Relaxed structures: Pm-3m Cu3Au(100) on Fm-3m LuN(100)

4 cells of Cu3Au(100) on 5 of LuN(100), with [001] along [01-3]; the film is strained by +0.1% and +0.1% in the plane and −0.1% along its normal. The learned potential PET-MAD placed the film on the substrate, for up to three pairs of terminations. DFT then relaxed up to 6 Å on each side of the interface, with the rest of the substrate held and the rest of the film rigid, and the same atoms of each slab alone.

The interface (16 Au, 48 Cu, 50 Lu and 50 N atoms), relaxed in r2SCAN+rVV10:
164
Lattice="3.3346 6.6692 0 -6.6692 3.3346 0 0 0 50.4" pbc="T T F"
N 0.001 0.001 6.979
Lu -1.666 1.668 6.979
N -3.334 3.335 6.979
N 0.001 3.335 6.979
Lu -5.001 5.002 6.979
Lu -1.666 5.002 6.979
Lu 1.668 5.002 6.979
N -3.334 6.67 6.979
N 0.001 6.67 6.979
Lu -1.666 8.337 6.979
N -1.667 1.67 9.26
Lu -6.668 3.334 9.279
Lu -3.333 3.334 9.279
Lu 0.002 3.334 9.279
N -5.002 5.004 9.26
N -1.668 5.004 9.26
N 1.667 5.004 9.26
Lu -3.333 6.668 9.279
Lu 0.001 6.668 9.279
N -1.667 8.339 9.26
N 0 0 11.62
Lu -1.667 1.667 11.62
N -3.335 3.335 11.62
N 0 3.335 11.62
Lu -5.002 5.002 11.62
Lu -1.667 5.002 11.62
Lu 1.667 5.002 11.62
N -3.335 6.669 11.62
N 0 6.669 11.62
Lu -1.667 8.336 11.62
Lu 0 0 13.978
N -1.667 1.667 13.978
Lu -3.335 3.335 13.978
Lu 0 3.335 13.978
N -5.002 5.002 13.978
N -1.667 5.002 13.978
N 1.667 5.002 13.978
Lu -3.335 6.669 13.978
Lu 0 6.669 13.978
N -1.667 8.336 13.978
N 0 0 16.336
Lu -1.667 1.667 16.336
N -3.335 3.335 16.336
N 0 3.335 16.336
Lu -5.002 5.002 16.336
Lu -1.667 5.002 16.336
Lu 1.667 5.002 16.336
N -3.335 6.669 16.336
N 0 6.669 16.336
Lu -1.667 8.336 16.336
Lu 0 0 18.694
N -1.667 1.667 18.694
Lu -3.335 3.335 18.694
Lu 0 3.335 18.694
N -5.002 5.002 18.694
N -1.667 5.002 18.694
N 1.667 5.002 18.694
Lu -3.335 6.669 18.694
Lu 0 6.669 18.694
N -1.667 8.336 18.694
N 0 0 21.052
Lu -1.667 1.667 21.052
N -3.335 3.335 21.052
N 0 3.335 21.052
Lu -5.002 5.002 21.052
Lu -1.667 5.002 21.052
Lu 1.667 5.002 21.052
N -3.335 6.669 21.052
N 0 6.669 21.052
Lu -1.667 8.336 21.052
Lu 0 0 23.409
N -1.667 1.667 23.409
Lu -3.335 3.335 23.409
Lu 0 3.335 23.409
N -5.002 5.002 23.409
N -1.667 5.002 23.409
N 1.667 5.002 23.409
Lu -3.335 6.669 23.409
Lu 0 6.669 23.409
N -1.667 8.336 23.409
Lu -1.667 5.002 25.734
Lu -1.665 1.658 25.763
N -6.668 3.336 25.777
N -3.339 3.328 25.767
N 0.007 3.33 25.767
Lu -5.011 5.001 25.762
Lu 1.678 5.004 25.763
N -3.34 6.675 25.766
N 0.006 6.676 25.766
Lu -1.668 8.347 25.762
N -1.666 5 27.952
N 1.684 5.005 28.049
N -1.665 8.35 28.049
N -1.663 1.655 28.05
Lu -6.665 3.338 28.135
Lu -3.315 3.35 28.074
Lu -0.017 3.354 28.074
N -5.011 5.003 28.051
Lu -3.318 6.652 28.072
Lu -0.018 6.651 28.073
Cu -1.715 8.376 30.049
Cu -1.623 1.607 30.052
Cu -5.024 4.977 30.052
Cu 1.742 5.071 30.051
Cu -2.725 3.679 30.702
Cu -0.275 3.904 30.717
Cu -2.971 6.127 30.709
Cu -0.504 6.374 30.723
Au -6.633 3.348 31.39
Au -3.298 1.698 32.202
Au -4.955 6.685 32.202
Cu -0.8 2.332 32.392
Cu -4.305 4.193 32.387
Cu 1.059 5.843 32.404
Cu -2.45 7.696 32.401
Au -1.623 5.019 32.559
Cu -1.591 0.807 34.132
Cu -4.988 2.565 34.13
Cu -5.835 4.986 34.127
Cu -4.078 8.384 34.134
Cu -2.496 3.283 34.167
Cu 0.115 4.14 34.165
Cu -3.359 5.893 34.167
Cu -0.744 6.757 34.165
Au -3.288 1.684 35.988
Cu -0.787 2.518 35.988
Au -6.622 3.351 35.988
Cu -4.121 4.185 35.988
Au -1.62 5.019 35.988
Cu 0.881 5.852 35.988
Au -4.955 6.686 35.988
Cu -2.454 7.519 35.988
Cu -1.62 0.85 37.85
Cu -4.955 2.518 37.85
Cu -2.454 3.351 37.85
Cu 0.047 4.185 37.85
Cu -5.789 5.019 37.85
Cu -3.288 5.852 37.85
Cu -0.787 6.686 37.85
Cu -4.121 8.353 37.85
Au -3.288 1.684 39.691
Cu -0.787 2.517 39.701
Au -6.623 3.351 39.691
Cu -4.122 4.184 39.701
Au -1.621 5.019 39.691
Cu 0.88 5.851 39.701
Au -4.955 6.686 39.691
Cu -2.455 7.518 39.701
Cu -2.453 3.349 41.55
Cu -5.788 5.016 41.55
Cu -0.786 6.683 41.55
Cu -4.12 8.35 41.55
Cu -1.622 0.846 41.55
Cu -4.956 2.513 41.55
Cu 0.046 4.18 41.55
Cu -3.289 5.848 41.55
Cu -0.787 2.515 43.27
Cu -4.122 4.182 43.27
Cu 0.88 5.85 43.27
Cu -2.454 7.517 43.27
Au -3.289 1.683 43.407
Au -6.623 3.35 43.407
Au -1.621 5.018 43.407
Au -4.956 6.685 43.407

The strained slab of Pm-3m Cu3Au(100) alone (16 Au and 48 Cu atoms), relaxed in r2SCAN+rVV10:
64
Lattice="3.3346 6.6692 0 -6.6692 3.3346 0 0 0 26.88" pbc="T T F"
Cu -1.62 0.85 6.974
Cu -4.955 2.517 6.974
Cu -2.454 3.352 6.974
Cu 0.047 4.184 6.974
Cu -5.789 5.019 6.974
Cu -3.288 5.852 6.974
Cu -0.787 6.687 6.974
Cu -4.122 8.354 6.974
Au -3.286 1.685 8.783
Cu -0.786 2.518 8.762
Au -6.621 3.352 8.783
Cu -4.121 4.185 8.762
Au -1.619 5.019 8.783
Cu 0.881 5.852 8.762
Au -4.954 6.686 8.783
Cu -2.454 7.52 8.762
Cu -1.619 0.851 10.638
Cu -4.953 2.519 10.638
Cu -2.454 3.353 10.638
Cu 0.049 4.186 10.638
Cu -5.789 5.02 10.638
Cu -3.286 5.853 10.638
Cu -0.787 6.687 10.638
Cu -4.122 8.355 10.638
Au -3.285 1.685 12.487
Cu -0.784 2.519 12.487
Au -6.62 3.352 12.487
Cu -4.119 4.186 12.487
Au -1.618 5.02 12.487
Cu 0.883 5.853 12.487
Au -4.952 6.687 12.487
Cu -2.451 7.521 12.487
Cu -1.618 0.851 14.349
Cu -4.952 2.519 14.349
Cu -2.451 3.352 14.349
Cu 0.05 4.186 14.349
Cu -5.786 5.02 14.349
Cu -3.285 5.853 14.349
Cu -0.784 6.687 14.349
Cu -4.119 8.354 14.349
Au -3.285 1.685 16.189
Cu -0.785 2.518 16.2
Au -6.62 3.353 16.189
Cu -4.119 4.185 16.2
Au -1.618 5.02 16.189
Cu 0.883 5.852 16.2
Au -4.952 6.687 16.189
Cu -2.452 7.519 16.2
Cu -1.619 0.847 18.049
Cu -4.953 2.514 18.049
Cu -2.45 3.35 18.049
Cu 0.049 4.181 18.049
Cu -5.785 5.017 18.049
Cu -3.286 5.849 18.049
Cu -0.783 6.684 18.049
Cu -4.118 8.351 18.049
Cu -0.784 2.516 19.769
Cu -4.119 4.183 19.769
Cu 0.883 5.851 19.769
Cu -2.451 7.518 19.769
Au -3.286 1.684 19.906
Au -6.621 3.351 19.906
Au -1.619 5.019 19.906
Au -4.953 6.686 19.906

The interface (16 Au, 48 Cu, 50 Lu and 50 N atoms), relaxed in r2SCAN+rVV10:
164
Lattice="3.3346 6.6692 0 -6.6692 3.3346 0 0 0 50.4" pbc="T T F"
N 0.001 0.001 6.88
Lu -1.666 1.668 6.88
N -3.334 3.335 6.88
N 0.001 3.335 6.88
Lu -5.001 5.002 6.88
Lu -1.666 5.002 6.88
Lu 1.668 5.002 6.88
N -3.334 6.67 6.88
N 0.001 6.67 6.88
Lu -1.666 8.337 6.88
N -1.667 1.67 9.161
Lu -6.668 3.334 9.18
Lu -3.333 3.334 9.18
Lu 0.002 3.334 9.18
N -5.002 5.004 9.161
N -1.668 5.004 9.161
N 1.667 5.004 9.161
Lu -3.333 6.668 9.18
Lu 0.001 6.668 9.18
N -1.667 8.339 9.161
N 0 0 11.521
Lu -1.667 1.667 11.521
N -3.335 3.335 11.521
N 0 3.335 11.521
Lu -5.002 5.002 11.521
Lu -1.667 5.002 11.521
Lu 1.667 5.002 11.521
N -3.335 6.669 11.521
N 0 6.669 11.521
Lu -1.667 8.336 11.521
Lu 0 0 13.878
N -1.667 1.667 13.878
Lu -3.335 3.335 13.878
Lu 0 3.335 13.878
N -5.002 5.002 13.878
N -1.667 5.002 13.878
N 1.667 5.002 13.878
Lu -3.335 6.669 13.878
Lu 0 6.669 13.878
N -1.667 8.336 13.878
N 0 0 16.236
Lu -1.667 1.667 16.236
N -3.335 3.335 16.236
N 0 3.335 16.236
Lu -5.002 5.002 16.236
Lu -1.667 5.002 16.236
Lu 1.667 5.002 16.236
N -3.335 6.669 16.236
N 0 6.669 16.236
Lu -1.667 8.336 16.236
Lu 0 0 18.594
N -1.667 1.667 18.594
Lu -3.335 3.335 18.594
Lu 0 3.335 18.594
N -5.002 5.002 18.594
N -1.667 5.002 18.594
N 1.667 5.002 18.594
Lu -3.335 6.669 18.594
Lu 0 6.669 18.594
N -1.667 8.336 18.594
N 0 0 20.952
Lu -1.667 1.667 20.952
N -3.335 3.335 20.952
N 0 3.335 20.952
Lu -5.002 5.002 20.952
Lu -1.667 5.002 20.952
Lu 1.667 5.002 20.952
N -3.335 6.669 20.952
N 0 6.669 20.952
Lu -1.667 8.336 20.952
Lu 0 0 23.31
N -1.667 1.667 23.31
Lu -3.335 3.335 23.31
Lu 0 3.335 23.31
N -5.002 5.002 23.31
N -1.667 5.002 23.31
N 1.667 5.002 23.31
Lu -3.335 6.669 23.31
Lu 0 6.669 23.31
N -1.667 8.336 23.31
N -0.001 0.005 25.663
Lu -1.667 1.667 25.664
N -3.333 3.33 25.664
N -0.005 3.333 25.664
Lu -5 5.012 25.66
Lu -1.678 5.003 25.66
Lu 1.678 5 25.659
N -3.335 6.669 25.672
N 0.005 6.67 25.663
Lu -1.668 8.326 25.659
N -5.013 5.012 27.915
N -1.677 4.99 27.913
N 1.676 5.013 27.912
N -1.656 8.329 27.911
N -1.666 1.666 27.973
Lu -3.364 3.315 27.985
Lu -6.64 3.353 27.984
Lu -0.019 3.364 27.985
Lu 0.019 6.64 27.985
Lu -3.334 6.67 28.056
Cu -1.655 1.661 30.056
Au 0.922 2.45 30.534
Au -2.438 4.23 30.538
Au 2.487 5.765 30.549
Au -0.877 7.529 30.553
Cu -4.978 3.323 30.722
Cu 0.027 4.992 30.722
Cu -3.313 6.661 30.987
Cu -0.055 0.823 32.341
Cu -3.228 2.499 32.339
Cu -0.805 3.245 32.336
Cu 0.854 6.741 32.343
Cu 1.618 4.154 32.466
Cu -4.143 4.92 32.464
Cu -1.573 5.826 32.468
Cu -2.481 8.399 32.469
Cu -1.644 1.659 34.233
Cu -3.311 6.659 34.21
Au 0.841 2.466 34.255
Cu -4.978 3.325 34.251
Au -2.452 4.143 34.255
Cu 0.024 4.992 34.251
Au 2.499 5.842 34.255
Au -0.794 7.519 34.255
Cu 0.023 0.824 36.09
Cu -3.311 2.492 36.09
Cu -0.81 3.325 36.09
Cu 1.691 4.159 36.09
Cu -4.145 4.992 36.09
Cu -1.644 5.826 36.09
Cu 0.857 6.66 36.09
Cu -2.478 8.327 36.09
Cu -1.644 1.658 37.952
Au 0.857 2.491 37.952
Cu -4.979 3.325 37.952
Au -2.478 4.159 37.952
Cu 0.023 4.992 37.952
Au 2.524 5.826 37.952
Cu -3.311 6.66 37.952
Au -0.81 7.493 37.952
Cu 0.016 0.827 39.802
Cu -3.319 2.494 39.802
Cu -0.812 3.324 39.802
Cu 1.683 4.162 39.802
Cu -4.146 4.991 39.802
Cu -1.651 5.829 39.802
Cu 0.855 6.659 39.802
Cu -2.479 8.326 39.802
Cu -1.645 1.658 41.668
Au 0.858 2.492 41.66
Cu -4.979 3.325 41.668
Au -2.477 4.159 41.66
Cu 0.023 4.992 41.668
Au 2.525 5.827 41.66
Cu -3.312 6.66 41.668
Au -0.809 7.494 41.66
Cu 0.022 0.824 43.464
Cu -3.313 2.491 43.464
Cu -0.813 3.323 43.464
Cu 1.689 4.158 43.464
Cu -4.147 4.99 43.464
Cu -1.646 5.825 43.464
Cu 0.855 6.658 43.464
Cu -2.48 8.325 43.464

The strained slab of Pm-3m Cu3Au(100) alone (16 Au and 48 Cu atoms), relaxed in r2SCAN+rVV10:
64
Lattice="3.3346 6.6692 0 -6.6692 3.3346 0 0 0 26.88" pbc="T T F"
Au 0.859 2.49 6.972
Au -2.476 4.158 6.972
Au 2.526 5.825 6.972
Au -0.809 7.492 6.972
Cu -1.642 1.657 7.107
Cu -4.977 3.324 7.107
Cu 0.025 4.991 7.107
Cu -3.31 6.659 7.107
Cu 0.025 0.823 8.827
Cu -3.309 2.49 8.827
Cu -0.809 3.324 8.827
Cu 1.692 4.158 8.827
Cu -4.143 4.991 8.827
Cu -1.642 5.825 8.827
Cu 0.859 6.659 8.827
Cu -2.476 8.326 8.827
Cu -1.642 1.657 10.654
Au 0.859 2.49 10.676
Cu -4.977 3.324 10.654
Au -2.476 4.158 10.676
Cu 0.025 4.991 10.654
Au 2.526 5.825 10.676
Cu -3.309 6.659 10.654
Au -0.808 7.492 10.676
Cu 0.025 0.823 12.53
Cu -3.309 2.49 12.53
Cu -0.808 3.324 12.53
Cu 1.693 4.158 12.53
Cu -4.143 4.991 12.53
Cu -1.642 5.825 12.53
Cu 0.859 6.659 12.53
Cu -2.476 8.326 12.53
Cu -1.642 1.657 14.392
Au 0.859 2.49 14.392
Cu -4.977 3.324 14.392
Au -2.476 4.158 14.392
Cu 0.025 4.991 14.392
Au 2.526 5.825 14.392
Cu -3.309 6.659 14.392
Au -0.808 7.492 14.392
Cu 0.018 0.826 16.243
Cu -3.317 2.493 16.243
Cu -0.81 3.323 16.242
Cu 1.685 4.16 16.243
Cu -4.144 4.99 16.242
Cu -1.649 5.828 16.243
Cu 0.857 6.657 16.242
Cu -2.477 8.325 16.242
Cu -1.643 1.657 18.109
Au 0.86 2.491 18.101
Cu -4.977 3.324 18.109
Au -2.475 4.158 18.101
Cu 0.025 4.991 18.109
Au 2.527 5.825 18.101
Cu -3.31 6.659 18.109
Au -0.807 7.493 18.101
Cu 0.024 0.822 19.905
Cu -3.311 2.49 19.905
Cu -0.811 3.322 19.905
Cu 1.691 4.157 19.905
Cu -4.145 4.989 19.905
Cu -1.644 5.824 19.905
Cu 0.857 6.656 19.905
Cu -2.478 8.324 19.905
